Relaxed structures: Fm-3m Au(111) on R-3c CaCO3(10-11)

8 cells of Au(111) on 2 of CaCO3(10-11), with [1-21] along [1-210]; the film is strained by −0.6% and −0.6% in the plane and +0.9% along its normal. The learned potential PET-MAD placed the film on the substrate, for up to three pairs of terminations. DFT then relaxed up to 6 Å on each side of the interface, with the rest of the substrate held and the rest of the film rigid, and the same atoms of each slab alone.

The interface (Au40C18Ca18O54), relaxed in r2SCAN+rVV10:
130
Lattice="5.0064 0 0 0 11.5553 0 0 0 44.8" pbc="T T F"
O 2.777 4.423 7.146
Ca 0.015 3.711 7.448
O 0.807 1.594 7.457
O 3.828 0.599 7.622
C 5.005 0.746 8.036
C 2.392 5.277 8.015
O 1.149 5.644 8.022
O 3.205 5.734 8.916
O 0.44 0.129 9.095
Ca 2.389 1.366 9.142
Ca 4.971 7.295 9.188
O 1.853 8.537 9.153
O 4.02 3.015 9.375
O 1.138 3.311 9.942
C 2.484 8.922 10.174
O 3.779 8.967 10.175
C 4.897 3.31 10.259
O 3.183 0.581 11.185
Ca 2.491 4.878 11.167
O 0.688 6.367 11.174
Ca 0.004 10.665 11.152
O 1.867 9.273 11.26
O 4.508 3.661 11.423
O 1.236 0.862 12.212
O 3.743 6.588 12.225
C 2.521 0.836 12.256
C 0.02 6.605 12.253
O 3.149 1.088 13.345
Ca 0 2.524 13.312
O 1.858 3.96 13.279
O 0.645 6.866 13.345
Ca 2.503 8.302 13.312
O 4.361 9.738 13.279
C 2.503 4.24 14.361
O 3.794 4.24 14.361
C 0 10.017 14.361
O 1.291 10.017 14.361
Ca 2.503 0.177 15.411
O 0.645 1.613 15.378
O 1.858 4.519 15.444
Ca 0 5.955 15.411
O 3.149 7.391 15.378
O 4.361 10.297 15.444
C 0 1.893 16.46
O 3.716 1.893 16.46
O 1.212 7.671 16.46
C 2.503 7.671 16.46
O 0.645 2.173 17.543
Ca 2.503 3.609 17.51
O 4.361 5.045 17.477
O 3.149 7.95 17.543
Ca 0 9.386 17.51
O 1.858 10.822 17.477
C 0 5.324 18.559
O 1.291 5.324 18.559
C 2.503 11.102 18.559
O 3.794 11.102 18.559
Ca 0 1.262 19.609
O 3.149 2.698 19.576
O 4.361 5.604 19.642
Ca 2.503 7.04 19.609
O 0.645 8.476 19.576
O 1.858 11.381 19.642
C 2.511 2.946 20.667
O 1.223 2.956 20.676
O 3.729 8.742 20.68
C 0.011 8.753 20.663
O 1.956 5.899 21.486
O 4.4 0.343 21.719
Ca 4.99 4.649 21.687
O 0.662 9.033 21.735
O 3.158 3.183 21.752
Ca 2.532 10.495 21.75
C 2.487 6.406 22.534
O 1.359 0.662 22.72
C 0.064 0.764 22.747
O 3.766 6.396 22.696
O 1.746 6.894 23.448
O 4.506 1.293 23.749
Ca 2.481 2.328 23.839
Ca 4.908 8.183 23.814
O 3.018 9.592 23.866
O 0.977 4.185 24.081
O 3.796 4.103 24.578
C 4.942 4.665 24.68
C 2.523 9.015 24.905
O 0.03 5.771 25.334
O 1.335 9.223 25.297
Ca 2.496 5.892 25.352
O 3.286 8.132 25.505
Au 0.957 0.67 27.907
Au 3.46 2.092 27.895
Au 0.958 3.509 27.949
Au 0.94 9.345 27.925
Au 3.449 7.881 28.015
Au 3.458 10.813 27.955
Au 3.441 4.93 28.09
Au 0.943 6.403 28.091
Au 4.282 9.334 30.339
Au 1.777 10.763 30.34
Au 4.292 0.646 30.361
Au 1.794 2.07 30.364
Au 4.292 3.499 30.391
Au 1.751 4.956 30.419
Au 4.245 6.441 30.398
Au 1.758 7.902 30.368
Au 2.607 0.643 32.739
Au 0.104 2.087 32.739
Au 2.607 3.532 32.739
Au 0.104 4.976 32.739
Au 2.607 6.42 32.739
Au 0.104 7.865 32.739
Au 2.607 9.309 32.739
Au 0.104 10.754 32.739
Au 0.937 0.638 35.133
Au 3.44 2.082 35.133
Au 0.937 3.527 35.133
Au 3.44 4.971 35.133
Au 0.937 6.416 35.133
Au 3.44 7.86 35.133
Au 0.937 9.304 35.133
Au 3.44 10.749 35.133
Au 4.273 0.639 37.586
Au 1.77 2.083 37.586
Au 4.273 3.528 37.586
Au 1.77 4.972 37.586
Au 4.273 6.416 37.586
Au 1.77 7.861 37.586
Au 4.273 9.305 37.586
Au 1.77 10.75 37.586

The strained slab of Fm-3m Au(111) alone (Au40), relaxed in r2SCAN+rVV10:
40
Lattice="5.0064 0 0 0 11.5553 0 0 0 23.04" pbc="T T F"
Au 0.956 0.646 6.773
Au 3.459 2.091 6.773
Au 0.956 3.535 6.774
Au 3.459 4.98 6.774
Au 0.956 6.424 6.774
Au 3.459 7.869 6.774
Au 0.956 9.313 6.774
Au 3.459 10.757 6.773
Au 4.28 0.65 9.165
Au 1.776 2.094 9.165
Au 4.279 3.539 9.165
Au 1.776 4.983 9.165
Au 4.279 6.428 9.165
Au 1.776 7.873 9.165
Au 4.279 9.317 9.165
Au 1.776 10.761 9.165
Au 2.6 0.654 11.526
Au 0.097 2.098 11.526
Au 2.6 3.543 11.526
Au 0.097 4.987 11.526
Au 2.6 6.432 11.526
Au 0.097 7.876 11.526
Au 2.6 9.32 11.526
Au 0.097 10.765 11.526
Au 0.93 0.649 13.92
Au 3.433 2.094 13.92
Au 0.93 3.538 13.92
Au 3.433 4.982 13.92
Au 0.93 6.427 13.92
Au 3.433 7.871 13.92
Au 0.93 9.316 13.92
Au 3.433 10.76 13.92
Au 4.266 0.65 16.373
Au 1.762 2.094 16.373
Au 4.266 3.539 16.373
Au 1.762 4.983 16.373
Au 4.266 6.428 16.373
Au 1.762 7.872 16.373
Au 4.266 9.316 16.373
Au 1.762 10.761 16.373
